Relaxed structures from a DFT study of an O vacancy near the interface of amorphous SiO2 on amorphous InGaZnO4 (model 2)

They can include metastable forms and reference structures, such as a clean host or a free molecule. Learned potentials proposed many of the starting structures, and made any amorphous part.

A reaction's end (Ga20H2In20O149Si35Zn20, charge +2), relaxed in HSE06:
246
Lattice="11 0 0 0 11 0 0 0 26.7144" pbc="T T T"
O 1.375 6.947 0.02
Zn 8.965 1.019 0.141
O 6.951 1.302 0.097
O 3.577 9.044 0.12
O 7.22 3.828 0.497
Zn 10.626 3.352 0.566
O 6.741 6.822 0.683
O 6.886 9.378 0.877
O 9.776 10.459 0.908
Zn 5.871 10.996 0.921
Ga 2.575 10.495 1.073
Zn 2.792 7.595 1.264
O 9.942 7.732 1.26
Zn 2.263 2.616 1.629
O 9.445 2.26 1.705
Zn 0.074 6.193 1.656
O 4.063 6.267 1.743
O 1.507 9.135 1.793
O 4.245 10.968 1.829
O 0.845 4.086 1.97
O 9.079 5.301 1.977
O 1.631 0.849 2.065
In 8.646 9.087 2.152
Zn 10.581 0.696 2.343
In 7.957 3.462 2.532
In 5.852 6.646 2.579
O 3.409 3.32 2.942
O 1.482 6.734 2.951
O 6.652 2.022 3.293
In 2.98 5.301 3.254
O 7.564 7.651 3.398
O 9.038 10.71 3.435
Ga 4.572 10.233 3.53
Ga 1.571 8.487 3.61
O 6.876 5.099 3.661
Ga 8.68 6.022 3.705
O 3.487 8.758 3.74
O 6.385 10.195 3.749
Zn 4.824 2.386 3.856
In 0.203 3.561 3.904
Ga 7.518 0.616 4.104
Zn 1.947 0.695 4.072
O 0.221 1.563 4.212
O 9.24 4.051 4.306
O 4.546 6.315 4.444
O 3.868 0.636 4.501
O 0.906 9.943 4.603
O 9.992 6.797 4.667
Zn 10.097 0.019 5.117
O 1.697 4.653 5.055
Zn 6.948 8.676 5.065
Ga 5.85 5.166 5.31
O 4.667 3.687 5.378
Ga 3.751 7.771 5.435
O 8.521 1.244 5.548
O 1.797 7.745 5.568
O 5.08 9.065 5.904
Ga 2.956 3.6 6.03
In 0.332 6.23 6.059
O 8.412 9.488 6.072
In 8.914 3.196 6.228
O 6.685 6.717 6.24
O 2.503 1.824 6.36
Ga 1.14 9.463 6.447
O 7.051 4.205 6.509
In 4.211 0.212 6.593
O 6.088 0.973 6.671
O 10.94 3.172 6.672
O 0.06 0.014 6.914
Ga 0.831 1.643 7.113
O 3.971 6.824 7.067
Zn 7.826 0.264 7.202
O 9.605 5.347 7.31
O 2.728 9.861 7.27
Ga 7.776 5.765 7.406
Zn 6.287 2.662 7.541
Zn 5.561 7.894 7.466
Ga 9.085 8.709 7.541
O 10.96 8.342 7.556
O 3.148 4.094 7.777
O 8.303 2.324 8.137
O 1.218 5.907 8.168
Ga 3.143 5.843 8.297
Zn -0.001 4.239 8.379
O 8.161 7.407 8.483
O 8.444 10.053 8.711
O 4.056 0.775 8.759
O 1.055 2.37 8.909
Zn 3.208 2.561 8.919
Ga 0.759 7.488 9.086
O 5.363 8.857 9.073
O 7.349 5.135 9.202
In 3.442 9.809 9.247
O 5.529 3.018 9.256
O 2.482 7.893 9.703
O 4.235 5.829 9.824
Zn 9.968 10.237 9.841
Ga 8.632 2.785 9.857
Ga 5.727 4.686 9.943
Ga 8.859 6.167 9.863
O 0.853 10.496 10.111
O 9.735 4.355 10.222
O 10.372 7.26 10.196
In 7.087 8.872 10.196
Ga 0.517 1.375 10.316
O 9.668 1.276 10.449
In 5.107 1.376 10.691
O 3.499 2.773 10.843
H 1.276 4.18 10.832
H 1.409 4.861 11.128
O 7.441 2.366 11.215
Ga 3.663 7.219 11.159
O 3.67 10.727 11.196
O 6.345 10.679 11.235
O 7.939 6.945 11.294
O 8.868 9.554 11.361
O 5.398 7.848 11.774
In 8.168 0.496 11.916
O 5.63 4.678 11.868
O 1.078 1.467 11.998
Ga 3.699 4.138 11.955
In 1.771 10.39 12.046
Zn 10.393 4.72 12.091
O 3.053 5.881 12.296
In 9.574 7.928 12.431
O 2.835 8.53 12.405
In 4.819 9.675 12.611
Zn 6.83 3.28 12.845
O 10.872 6.404 12.789
In 6.597 6.36 12.855
O 5.466 1.968 13.067
Zn 1.451 7.379 13.225
O 0.273 9.204 13.363
O 2.86 3.648 13.499
O 10.388 3.481 13.591
O 8.006 4.548 13.686
O 8.305 0.226 13.873
In 1.229 2.261 13.851
O 8.063 7.408 13.936
O 1.889 0.107 14.047
O 5.216 10.648 14.285
Si 5.214 1.231 14.512
In 3.234 5.355 14.505
O 5.122 6.411 14.464
Si 9.233 3.987 14.659
Si 0.754 10.142 14.661
O 10.597 0.148 15.148
O 1.962 6.819 15.122
O 3.818 1.732 15.168
Si 9.023 10.742 15.203
O 8.671 2.758 15.528
Si 8.025 7.915 15.488
O 9.042 9.146 15.457
O 6.285 1.78 15.603
O 3.879 8.468 15.649
O 1.522 2.948 15.715
O 9.866 5.029 15.74
Si 5.127 7.451 15.755
O 6.478 8.294 15.795
O 1.306 9.228 15.858
Si 2.372 8.06 16.12
Si 3.014 2.667 16.182
O 3.813 4.181 16.271
Si 7.676 1.822 16.402
O 8.33 0.363 16.503
O 8.429 6.897 16.649
O 4.825 6.484 17.012
Si 9.418 5.719 17.15
O 6.158 4.349 17.522
Si 4.694 4.944 17.463
O 3.026 2.032 17.636
O 2.394 7.68 17.66
O 7.567 2.301 17.932
O 8.642 4.695 18.113
O 10.575 6.339 18.094
O 0.668 0.872 18.429
Si 7.359 3.801 18.464
Si 1.946 1.843 18.808
O 3.911 4.752 18.829
Si 2.526 7.985 19.243
O 9.86 9.828 19.243
O 1.363 3.269 19.273
O 2.952 9.51 19.507
Si 10.805 0.118 19.589
Si 10.822 6.612 19.693
O 2.861 1.146 19.944
O 3.645 7.074 19.94
O 1.113 7.559 19.867
O 7.015 3.842 20.017
Si 3.8 5.513 20.267
O 9.838 1.174 20.368
O 9.635 7.474 20.383
O 0.033 5.191 20.456
Si 2.528 10.686 20.539
Si 9.258 9.034 20.567
Si 1.186 4.069 20.666
O 0.93 10.619 20.654
O 7.671 9.088 20.926
O 2.556 4.853 21.037
O 5.15 5.374 21.091
Si 6.403 4.421 21.395
Si 9.346 0.606 21.814
O 0.926 2.94 21.797
O 9.791 10.001 21.813
O 7.733 0.534 21.964
O 3.194 10.567 21.971
O 7.488 5.311 22.145
O 5.85 3.169 22.244
Si 7.23 9.989 22.227
O 5.642 9.82 22.317
O 10.018 1.526 22.952
Si 4.4 10.56 23.012
Si 0.448 2.26 23.174
O 8.818 7.335 23.293
O 9.705 4.958 23.407
Si 8.312 5.797 23.435
O 4.912 1.015 23.465
Si 5.321 2.554 23.613
O 7.859 9.653 23.696
O 1.37 1.173 23.978
O 3.96 3.282 24.172
O 0.5 3.424 24.286
Si 8.898 8.575 24.327
O 3.85 9.795 24.312
O 1.001 5.944 24.364
Si 10.823 4.849 24.529
O 6.474 2.766 24.739
O 7.542 5.54 24.802
O 10.344 9.054 24.786
O 3.253 7.253 24.9
O 5.621 8.299 25.431
Si 4.035 8.6 25.355
Si 2.128 6.248 25.475
Si 1.196 1.188 25.6
Si 3.483 3.4 25.699
O 8.208 8.065 25.742
O 2.827 4.843 25.97
O 10.238 4.865 26.07
O 10.769 1.712 26.152
O 2.359 2.281 26.226
O 1.552 10.735 26.219
Si 6.357 2.767 26.35
Si 6.793 8.173 26.499
O 4.755 3.008 26.661
In 8.314 5.617 26.679
In 0.048 9.007 26.709
